Relaxed surfaces of ScRh2Mg2 (I4/mmm)

Miller indices refer to the conventional cell with roughly a = 3.2 Å, c = 16.5 Å. A slab's termination, or an adsorbate's site, needn't be the most stable one. Unless it was free, the lattice is the bulk crystal's, which may come from another functional.

A (001) slab (4 Mg, 4 Rh and 2 Sc atoms), relaxed in r2SCAN:
10
Lattice="3.1828 0 0 0 3.1828 0 0 0 29.3213" pbc="T T F"
Mg 0 0 7.469
Rh 1.591 1.591 8.913
Sc 0 0 10.522
Rh 1.591 1.591 12.119
Mg 0 0 13.596
Mg 1.591 1.591 15.725
Rh 0 0 17.203
Sc 1.591 1.591 18.799
Rh 0 0 20.408
Mg 1.591 1.591 21.852
